Relaxed structures: Pa-3 MgSe2(110) on Pm-3m SrTiO3(110)

1 cell of MgSe2(110) on 3 of SrTiO3(110), with [001] along [1-11]; the film is strained by +4.9% and +4.9% in the plane and −2.5% along its normal. The learned potential PET-MAD placed the film on the substrate, for up to three pairs of terminations. DFT then relaxed up to 6 Å on each side of the interface, with the rest of the substrate held and the rest of the film rigid, and the same atoms of each slab alone.

The interface (16 Mg, 63 O, 32 Se, 21 Sr and 21 Ti atoms), relaxed in r2SCAN+rVV10:
153
Lattice="3.902 5.5182 0 -7.804 5.5182 0 0 0 50.4" pbc="T T F"
O -5.85 4.438 6.705
O -1.948 4.438 6.705
O 1.954 4.438 6.705
O 0.002 2.602 7.61
O -3.9 8.12 7.61
O 0.002 8.12 7.61
Ti -1.95 3.034 7.733
Ti 1.952 3.034 7.733
Ti -1.95 8.552 7.733
Sr 0.002 0.075 7.787
Sr -3.901 5.593 7.787
Sr 0.001 5.593 7.787
O -5.852 6.721 9.023
O -1.95 6.721 9.023
O 1.952 6.721 9.023
O -1.952 3.964 9.283
O 1.951 3.964 9.283
O -1.952 9.482 9.283
O -3.902 5.501 10.518
O 0 5.502 10.518
Ti -5.851 5.583 10.511
Ti -1.949 5.583 10.511
Ti 1.953 5.583 10.511
O -3.902 11.02 10.518
Sr -3.901 2.793 10.557
Sr 0.001 2.793 10.557
Sr -3.901 8.312 10.557
O -1.951 1.38 11.903
O -5.853 4.139 11.903
O -1.951 4.139 11.903
O 1.951 4.139 11.903
O -5.853 6.898 11.903
O -1.951 6.898 11.903
Sr 0 0 13.283
O -3.902 2.759 13.283
Ti -1.951 2.759 13.283
O 0 2.759 13.283
Ti 1.951 2.759 13.283
Sr -3.902 5.518 13.283
Sr 0 5.518 13.283
O -3.902 8.277 13.283
Ti -1.951 8.277 13.283
O -1.951 1.38 14.662
O -5.853 4.139 14.662
O -1.951 4.139 14.662
O 1.951 4.139 14.662
O -5.853 6.898 14.662
O -1.951 6.898 14.662
O 0 0 16.042
Sr -3.902 2.759 16.042
Sr 0 2.759 16.042
Ti -5.853 5.518 16.042
O -3.902 5.518 16.042
Ti -1.951 5.518 16.042
O 0 5.518 16.042
Ti 1.951 5.518 16.042
Sr -3.902 8.277 16.042
O -1.951 1.38 17.422
O -5.853 4.139 17.422
O -1.951 4.139 17.422
O 1.951 4.139 17.422
O -5.853 6.898 17.422
O -1.951 6.898 17.422
Sr 0 0 18.801
O -3.902 2.759 18.801
Ti -1.951 2.759 18.801
O 0 2.759 18.801
Ti 1.951 2.759 18.801
Sr -3.902 5.518 18.801
Sr 0 5.518 18.801
O -3.902 8.277 18.801
Ti -1.951 8.277 18.801
O -1.945 4.161 20.129
O 1.943 4.188 20.115
O -1.971 1.442 20.248
O -5.845 6.931 20.236
O -1.948 6.879 20.161
O -1.955 9.63 20.21
O 0 0.019 21.526
Sr 0.013 2.771 21.523
O -3.902 5.504 21.53
Ti -1.937 5.486 21.495
Sr -3.883 8.265 21.515
Ti -5.849 5.505 21.609
O -0.012 5.493 21.552
Ti 1.941 5.579 21.566
Sr -0.026 8.274 21.585
O 2.004 4.005 22.762
O -2.011 4.054 22.835
O -1.971 6.859 22.885
O -1.967 9.654 23.006
O -5.834 6.744 23.102
O 1.938 6.682 23.105
O -0.004 2.802 24.059
Sr -3.937 10.88 24.144
Ti 1.941 2.89 24.191
Sr -3.848 5.481 24.21
O -0.001 8.219 24.221
Ti -1.936 8.064 24.291
O -3.928 8.273 24.259
Ti -1.911 2.942 24.357
Sr 0.034 5.561 24.484
O 1.891 4.151 25.527
O -1.876 4.252 25.53
O -2.12 6.846 25.562
Se -0.018 1.592 26.467
Se -4.682 4.252 27.062
Mg -2.172 5.654 27.124
Mg 1.774 3.671 27.414
Se 0.229 7.607 27.384
Se 3.373 5.66 28.289
Se -0.532 4.155 28.562
Se -2.85 7.444 29.229
Se -5.256 7.471 29.34
Mg -6.016 4.688 29.373
Mg -2.158 2.016 29.534
Se 0.213 5.356 30.486
Se -3.681 4.015 30.689
Mg 1.791 3.391 31.63
Mg -2.149 6.202 31.609
Se -3.704 10.515 31.645
Se -0.504 1.775 31.673
Se -0.572 8.364 32.612
Se -4.484 6.989 32.885
Mg -2.133 2.033 33.859
Mg -6.034 4.794 33.853
Se -1.381 4.76 33.857
Se 1.023 4.827 33.859
Se -3.687 8.122 34.829
Se 0.211 1.225 35.105
Mg 1.77 3.415 36.08
Se -4.45 4.562 36.073
Mg -2.131 6.181 36.075
Se 0.186 7.788 36.076
Se 3.33 5.605 37.051
Se -0.583 4.229 37.324
Mg -2.132 2.035 38.291
Mg -6.035 4.792 38.298
Se -5.283 7.52 38.295
Se -2.879 7.587 38.297
Se 0.21 5.334 39.302
Se -3.697 3.961 39.508
Se -3.762 10.555 40.392
Se -0.468 1.831 40.494
Mg 1.77 3.455 40.625
Mg -2.206 6.058 40.58
Se -0.72 8.377 41.456
Se -4.46 7.119 41.938
Mg -2.319 2.005 42.27
Mg -6.092 4.716 42.404
Se -1.429 4.614 42.714
Se 0.974 4.912 42.766
Se -3.454 8.365 43.74

The strained slab of Pa-3 MgSe2(110) alone (16 Mg and 32 Se atoms), relaxed in r2SCAN+rVV10:
48
Lattice="3.902 5.5182 0 -7.804 5.5182 0 0 0 30.72" pbc="T T F"
Se 0.351 1.519 6.584
Se -4.356 4.567 7.556
Se 0.063 7.726 7.594
Mg 1.71 3.354 7.887
Mg -2.098 6.022 8.051
Se 3.41 5.661 8.376
Se -0.536 4.132 8.872
Mg -2.232 1.937 9.725
Mg -6 4.836 9.684
Se -2.894 7.681 9.85
Se -5.28 7.519 9.934
Se 0.19 5.355 10.82
Se -3.718 3.991 11.033
Se -0.576 1.801 11.981
Se -3.713 10.564 11.996
Mg 1.76 3.441 12.087
Mg -2.148 6.189 12.057
Se -0.575 8.382 13.005
Se -4.487 7.006 13.278
Mg -6.036 4.812 14.246
Mg -2.135 2.051 14.252
Se -1.383 4.778 14.25
Se 1.021 4.845 14.252
Se -3.69 8.139 15.222
Se 0.209 1.243 15.498
Mg 1.768 3.433 16.473
Se -4.452 4.58 16.466
Mg -2.133 6.198 16.469
Se 0.184 7.805 16.469
Se 3.327 5.622 17.444
Se -0.585 4.247 17.717
Mg -2.134 2.053 18.684
Mg -6.037 4.81 18.691
Se -5.285 7.537 18.688
Se -2.881 7.604 18.69
Se 0.208 5.352 19.695
Se -3.699 3.979 19.901
Se -3.764 10.573 20.785
Se -0.471 1.849 20.887
Mg 1.768 3.473 21.019
Mg -2.208 6.075 20.973
Se -0.723 8.395 21.849
Se -4.463 7.136 22.331
Mg -2.321 2.023 22.664
Mg -6.094 4.734 22.798
Se -1.431 4.632 23.107
Se 0.972 4.93 23.159
Se -3.456 8.382 24.133
